Relaxed structures from a DFT study of interstitial H in amorphous In-Ga-Zn oxide (In:Ga:Zn = 1:3:2)

They can include metastable forms and reference structures, such as a clean host or a free molecule. Learned potentials proposed many of the starting structures, and made any amorphous part.

A periodic cell (Ga36HIn12O96Zn24, charge -1), relaxed in HSE06:
169
Lattice="12.8426 0 0 0 12.8426 0 0 0 12.8426" pbc="T T T"
In 2.158 3.096 0.136
Ga 5.968 2.814 0.319
O 3.96 8.584 0.33
Ga 10.084 12.115 0.306
O 7.102 1.341 0.366
Zn 10.163 7.713 0.391
O 6.308 9.843 0.432
Zn 0.099 5.833 0.524
In 3.473 6.451 0.461
In 8.869 2.607 0.55
Zn 12.048 2.808 0.735
O 7.285 4.038 0.71
O 0.789 12.068 0.771
O 10.45 3.82 0.981
O 1.571 6.95 1.115
O 2.241 1.298 1.24
O 4.429 2.972 1.243
O 0.677 4.097 1.348
In 7.352 6.063 1.284
O 9.722 9.355 1.344
In 4.406 10.486 1.303
Ga 7.107 12.547 1.259
O 11.344 6.534 1.395
Zn 0.723 8.543 1.438
Zn 7.784 9.458 1.694
O 5.333 12.462 1.878
Zn 4.09 1.169 2.008
O 10.716 11.979 2.006
Ga 10.513 5.141 2.27
O 4.134 5.744 2.281
O 6.928 7.779 2.279
Ga 1.075 11.273 2.411
O 8.979 1.557 2.508
O 12.652 9.882 2.455
Ga 10.834 10.138 2.522
O 2.639 10.352 2.509
O 7.758 11.463 2.634
O 11.939 1.891 2.713
Zn 1.057 1.576 2.777
O 8.789 5.492 2.771
Zn 5.048 4.049 2.885
Ga 10.589 0.722 2.987
Zn 0.636 4.811 3.163
O 6.299 2.494 3.349
O 5.117 9.767 3.278
O 1.163 12.622 3.641
Zn 6.034 11.415 3.697
O 3.481 1.675 3.838
O 11.522 4.715 3.811
Ga 3.266 6.144 3.821
Ga 8.049 2.239 3.947
O 1.454 6.388 3.9
Zn 5.896 7.945 3.85
O 1.119 3.107 4.072
O 6.278 5.298 4.234
O 10.147 10.048 4.207
Zn 8.906 11.576 4.359
O 3.724 4.449 4.549
Ga 8.108 5.215 4.489
In 3.408 9.722 4.484
Zn 12.052 2.934 4.582
Ga 2.656 0.097 4.685
O 10.237 0.164 4.663
O 4.5 12.304 4.7
O 4.003 7.568 4.754
In 5.424 1.323 4.864
O 8.863 3.571 4.901
O 11.776 7.58 4.964
Ga 0.762 7.617 5.118
O 1.462 9.305 5.106
Ga 2.627 3.02 5.205
O 7.152 8.503 5.279
O 7.235 11.471 5.336
Zn 10.985 5.853 5.381
O 7.498 1.376 5.518
O 9.087 6.308 5.609
Ga 10.861 9.062 5.563
Ga 5.334 4.601 5.726
O 2.529 11.434 5.872
O 2.287 1.286 6.042
O 4.838 2.815 6.201
O 4.773 10.024 6.232
Ga 6.602 9.953 6.223
Zn 11.121 0.17 6.393
Ga 0.867 10.758 6.42
O 12 2.233 6.485
Ga 8.277 7.682 6.491
O 12.099 9.863 6.589
O 1.462 6.945 6.685
Zn 3.44 7.2 6.699
Zn 8.128 3.072 6.807
O 1.818 3.603 6.846
O 6.923 4.591 6.774
Ga 4.216 11.716 6.755
O 11.948 5.11 6.902
O 9.621 8.876 6.934
O 5.421 0.261 7.036
O 4.428 5.559 7.046
O 0.028 12.424 7.021
In 7.591 12.761 7.128
Ga 1.003 1.899 7.204
O 9.583 12.332 7.376
Ga 11.362 3.563 7.716
Ga 5.305 1.951 7.806
Ga 0.495 5.904 7.85
O 7.348 10.519 7.82
O 7.05 7.587 7.866
O 9.56 3.53 8.093
Zn 3.183 4.338 8.084
Zn 9.643 10.563 8.092
O 7.109 1.904 8.241
O 1.249 10.212 8.24
In 6.269 5.738 8.322
O 3.699 8.232 8.312
Zn 12.487 9.004 8.326
O 3.779 11.488 8.53
Ga 2.957 9.862 8.742
O 1.034 1.347 8.949
O 4.133 2.811 8.896
O 12.406 7.195 8.888
O 1.788 5.312 9.035
In 0.08 12.201 9.134
O 12.159 3.654 9.325
O 11.54 10.441 9.305
In 7.161 9.132 9.411
O 4.748 5.733 9.722
Ga 9.146 4.191 9.777
H 8.572 7.956 9.8
Ga 4.183 7.492 9.931
O 11.487 0.86 9.961
O 7.509 5.133 9.979
Zn 7.102 1.703 10.241
Ga 12.797 2.22 10.223
O 8.994 10.294 10.162
O 8.447 0.261 10.264
O 5.357 0.664 10.256
O 10.111 5.624 10.343
Ga 11.612 6.631 10.455
O 3.441 9.794 10.492
O 6.381 10.799 10.518
Ga 4.269 2.093 10.572
O 5.784 8.122 10.644
In 4.505 11.625 10.584
Ga 9.936 1.186 10.789
Ga 1.798 5.7 10.799
Zn 8.543 6.726 10.842
Ga 10.647 9.805 10.787
O 8.942 2.775 10.963
Ga 7.911 11.554 11.022
O 1.05 12.083 11.019
O 2.791 7.228 11.11
Zn 5.84 5.099 11.209
O 5.665 3.115 11.35
O 0.099 5.866 11.441
O 10.921 8.118 11.37
O 2.857 1.635 11.566
Zn 2.457 9.028 11.91
O 0.285 2.432 12.011
O 2.826 4.785 12.055
O 11.147 11.068 12.072
Ga 0.157 11.042 12.238
Ga 2.157 0.103 12.497
Ga 5.72 8.297 12.496
O 0.703 9.352 12.479
O 3.615 11.777 12.527
O 10.223 1.049 12.655
O 5.614 6.377 12.727
O 8.417 7.067 12.684
O 8.306 11.746 12.822

A periodic cell (Ga36HIn12O96Zn24, charge -1), relaxed in r2SCAN:
169
Lattice="12.8426 0 0 0 12.8426 0 0 0 12.8426" pbc="T T T"
In 2.185 3.1 0.16
O 7.088 1.321 0.336
Ga 5.963 2.806 0.312
O 3.994 8.575 0.305
Ga 10.101 12.094 0.304
In 3.508 6.44 0.445
Zn 10.164 7.705 0.395
O 6.328 9.865 0.419
In 8.873 2.584 0.53
Zn 0.126 5.924 0.575
Zn 12.063 2.835 0.72
O 7.289 4.024 0.704
O 0.751 12.09 0.765
O 10.451 3.806 0.978
O 4.421 2.97 1.243
O 1.635 6.966 1.172
Ga 7.11 12.534 1.249
O 2.249 1.283 1.254
O 0.687 4.122 1.344
In 7.35 6.054 1.285
O 9.717 9.356 1.328
In 4.395 10.472 1.282
O 11.325 6.524 1.401
Zn 1.012 8.659 1.567
Zn 7.789 9.466 1.694
O 5.327 12.454 1.879
Zn 4.098 1.159 2.011
O 10.729 11.963 2.007
Ga 10.51 5.125 2.272
O 4.173 5.738 2.279
O 6.9 7.794 2.255
O 2.532 10.206 2.418
Ga 1.038 11.293 2.406
O 8.975 1.525 2.491
O 12.654 9.883 2.492
Ga 10.84 10.11 2.52
O 7.758 11.442 2.628
O 11.942 1.898 2.712
Zn 1.056 1.586 2.772
O 8.787 5.489 2.775
Zn 5.078 4.047 2.881
Ga 10.599 0.712 2.978
Zn 0.635 4.799 3.165
O 6.315 2.491 3.34
O 5.08 9.772 3.259
O 1.175 12.626 3.64
Zn 6.032 11.406 3.685
O 3.493 1.675 3.84
O 11.526 4.7 3.813
Ga 3.263 6.133 3.801
Zn 5.878 7.928 3.834
Ga 8.072 2.227 3.943
O 1.449 6.368 3.916
O 1.121 3.095 4.08
O 6.281 5.303 4.218
O 10.124 10.034 4.201
Zn 8.905 11.575 4.357
O 3.729 4.444 4.54
Ga 8.11 5.203 4.498
In 3.386 9.707 4.482
Zn 12.045 2.922 4.589
Ga 2.662 0.102 4.692
O 10.238 0.161 4.661
O 4.003 7.559 4.746
O 4.491 12.277 4.687
In 5.442 1.303 4.863
O 8.893 3.563 4.898
O 11.76 7.562 4.961
Ga 0.745 7.596 5.128
O 1.437 9.291 5.106
Ga 2.64 3.018 5.212
O 7.152 8.506 5.242
O 7.226 11.476 5.322
Zn 10.98 5.83 5.378
O 7.521 1.376 5.527
O 9.093 6.305 5.608
Ga 10.846 9.05 5.557
Ga 5.338 4.596 5.714
O 2.52 11.417 5.861
O 2.31 1.282 6.061
O 4.84 2.812 6.198
Ga 6.603 9.948 6.209
O 4.769 10.004 6.235
Zn 11.131 0.173 6.386
Ga 0.853 10.743 6.412
O 11.998 2.214 6.485
Ga 8.264 7.679 6.473
O 12.077 9.857 6.597
O 6.945 4.596 6.747
O 1.456 6.945 6.702
Zn 3.437 7.192 6.687
Ga 4.213 11.704 6.749
Zn 8.127 3.053 6.803
O 1.813 3.612 6.85
O 11.945 5.092 6.896
O 9.609 8.868 6.935
O 5.418 0.255 7.021
O 4.429 5.555 7.035
O 0.039 12.423 7.009
Ga 1.011 1.896 7.211
In 7.602 12.747 7.153
O 9.61 12.323 7.377
Ga 11.358 3.545 7.719
Ga 5.297 1.941 7.81
O 7.021 7.599 7.837
O 7.349 10.532 7.806
Ga 0.495 5.873 7.854
O 9.555 3.517 8.096
Zn 3.191 4.347 8.086
Zn 9.691 10.551 8.084
O 7.107 1.91 8.245
O 1.236 10.189 8.238
In 6.268 5.733 8.315
O 3.701 8.213 8.301
Zn 12.482 8.968 8.321
O 3.752 11.49 8.521
Ga 2.955 9.845 8.728
O 4.12 2.816 8.89
O 12.402 7.166 8.9
O 1.053 1.34 8.959
O 1.791 5.296 9.042
In 0.087 12.182 9.13
O 12.165 3.657 9.33
O 11.526 10.414 9.29
In 7.174 9.129 9.394
O 4.736 5.718 9.72
Ga 9.145 4.179 9.784
H 8.592 7.908 9.75
O 11.493 0.854 9.942
Ga 4.194 7.494 9.934
O 7.512 5.129 9.976
O 8.439 0.247 10.23
O 5.353 0.666 10.223
Zn 7.101 1.708 10.249
Ga 12.807 2.214 10.229
O 8.984 10.273 10.165
O 10.116 5.593 10.398
Ga 11.625 6.599 10.48
O 3.47 9.762 10.476
O 6.372 10.795 10.507
Ga 4.263 2.097 10.566
O 5.817 8.093 10.638
In 4.492 11.629 10.576
Ga 9.935 1.16 10.772
Ga 1.809 5.684 10.807
Zn 8.552 6.736 10.835
Ga 10.641 9.779 10.785
O 8.931 2.753 10.966
Ga 7.905 11.546 11.02
O 1.062 12.051 11.014
O 2.796 7.221 11.115
Zn 5.848 5.093 11.201
O 5.676 3.109 11.335
O 10.934 8.098 11.382
O 0.118 5.856 11.482
O 2.859 1.627 11.569
Zn 2.471 9.028 11.898
O 0.301 2.408 12.021
O 2.868 4.766 12.036
O 11.157 11.046 12.06
Ga 0.166 11.007 12.244
Ga 2.137 0.106 12.495
Ga 5.773 8.292 12.495
O 0.748 9.337 12.541
O 3.593 11.766 12.527
O 10.236 1.028 12.638
O 5.635 6.358 12.717
O 8.394 7.103 12.673
O 8.318 11.736 12.816

A periodic cell (Ga36HIn12O96Zn24, charge -1), relaxed in HSE06:
169
Lattice="12.8426 0 0 0 12.8426 0 0 0 12.8426" pbc="T T T"
In 2.159 3.102 0.137
Ga 5.973 2.807 0.315
O 3.976 8.571 0.302
Ga 10.083 12.093 0.305
O 7.096 1.325 0.366
Zn 10.175 7.712 0.395
O 6.309 9.841 0.425
In 8.87 2.582 0.55
In 3.502 6.436 0.458
Zn 0.128 5.931 0.567
Zn 12.062 2.847 0.724
O 7.293 4.029 0.701
O 0.771 12.095 0.762
O 10.442 3.798 0.988
O 2.246 1.302 1.237
O 4.438 2.968 1.243
O 1.634 6.979 1.156
Ga 7.091 12.522 1.242
O 0.684 4.126 1.34
In 7.361 6.058 1.278
O 9.722 9.358 1.334
In 4.387 10.467 1.275
O 11.32 6.511 1.397
Zn 1.035 8.684 1.551
Zn 7.789 9.449 1.683
O 5.312 12.442 1.864
Zn 4.092 1.168 2.006
O 10.712 11.967 2.006
Ga 10.507 5.122 2.272
O 4.162 5.737 2.284
O 6.919 7.776 2.272
O 2.532 10.201 2.41
Ga 1.048 11.297 2.399
O 8.987 1.547 2.51
O 12.657 9.9 2.484
Ga 10.846 10.118 2.517
O 7.742 11.45 2.624
O 11.948 1.885 2.724
Zn 1.065 1.585 2.772
O 8.782 5.477 2.772
Zn 5.066 4.04 2.888
Ga 10.597 0.712 2.982
Zn 0.629 4.802 3.166
O 6.309 2.48 3.346
O 5.064 9.772 3.255
O 1.201 12.625 3.626
Zn 6.023 11.4 3.684
O 3.49 1.675 3.842
O 11.518 4.701 3.814
Ga 3.268 6.128 3.811
Zn 5.883 7.94 3.837
Ga 8.059 2.226 3.948
O 1.457 6.371 3.912
O 1.124 3.102 4.076
O 6.281 5.281 4.237
O 10.137 10.028 4.197
Zn 8.904 11.562 4.344
O 3.728 4.441 4.549
Ga 8.109 5.2 4.492
In 3.387 9.696 4.481
Zn 12.053 2.92 4.583
Ga 2.667 0.103 4.694
O 10.242 0.147 4.657
O 4.002 7.557 4.746
O 4.499 12.296 4.692
In 5.434 1.313 4.862
O 8.868 3.559 4.906
O 11.773 7.564 4.97
Ga 0.757 7.596 5.127
O 1.456 9.285 5.109
Ga 2.633 3.017 5.208
O 7.144 8.495 5.262
O 7.23 11.459 5.322
Zn 10.982 5.838 5.384
O 7.505 1.363 5.517
O 9.086 6.298 5.607
Ga 10.859 9.053 5.555
Ga 5.337 4.589 5.728
O 2.526 11.419 5.856
O 2.291 1.282 6.05
O 4.841 2.804 6.199
Ga 6.6 9.943 6.213
O 4.77 10.01 6.217
Zn 11.122 0.156 6.388
Ga 0.865 10.745 6.422
O 12.004 2.223 6.488
Ga 8.274 7.677 6.476
O 12.098 9.847 6.587
O 1.462 6.934 6.694
Zn 3.441 7.184 6.694
Ga 4.218 11.702 6.744
Zn 8.131 3.06 6.812
O 1.823 3.6 6.85
O 6.928 4.579 6.774
O 11.949 5.1 6.905
O 9.616 8.87 6.924
O 5.421 0.248 7.027
O 4.432 5.548 7.045
O 0.027 12.408 7.022
In 7.593 12.745 7.122
Ga 1.007 1.901 7.209
O 9.586 12.321 7.374
Ga 11.363 3.552 7.718
Ga 5.304 1.937 7.803
O 7.343 10.515 7.809
Ga 0.496 5.887 7.858
O 7.047 7.584 7.851
O 9.562 3.524 8.098
Zn 3.19 4.333 8.092
Zn 9.653 10.552 8.086
O 7.108 1.891 8.237
O 1.254 10.19 8.233
In 6.28 5.731 8.319
O 3.711 8.218 8.302
Zn 12.49 8.986 8.324
O 3.777 11.479 8.516
Ga 2.965 9.848 8.727
O 4.134 2.798 8.893
O 12.411 7.179 8.899
O 1.034 1.34 8.95
O 1.785 5.291 9.045
In 0.076 12.193 9.135
O 12.16 3.648 9.328
O 11.545 10.427 9.301
In 7.167 9.123 9.397
O 4.757 5.717 9.717
Ga 9.155 4.184 9.785
H 8.581 7.943 9.783
Ga 4.195 7.478 9.921
O 11.488 0.853 9.96
O 7.52 5.132 9.977
Zn 7.103 1.695 10.237
Ga 12.798 2.212 10.225
O 8.997 10.285 10.151
O 8.444 0.249 10.254
O 5.355 0.654 10.254
O 10.121 5.611 10.364
Ga 11.624 6.618 10.472
O 3.457 9.783 10.476
O 6.38 10.787 10.508
Ga 4.271 2.086 10.57
O 5.799 8.105 10.631
In 4.504 11.617 10.573
Ga 9.933 1.17 10.785
Ga 1.801 5.692 10.806
Zn 8.556 6.726 10.843
Ga 10.65 9.796 10.783
O 8.941 2.761 10.961
Ga 7.911 11.542 11.013
O 1.049 12.068 11.014
O 2.799 7.218 11.094
Zn 5.855 5.087 11.202
O 5.673 3.103 11.344
O 10.93 8.113 11.371
O 0.114 5.879 11.473
O 2.855 1.636 11.562
Zn 2.461 9.014 11.878
O 0.291 2.428 12.011
O 2.843 4.78 12.052
O 11.154 11.055 12.068
Ga 0.164 11.028 12.245
Ga 2.149 0.107 12.486
Ga 5.74 8.29 12.482
O 0.75 9.361 12.533
O 3.602 11.769 12.516
O 10.213 1.026 12.647
O 5.63 6.366 12.719
O 8.414 7.083 12.682
O 8.304 11.73 12.812
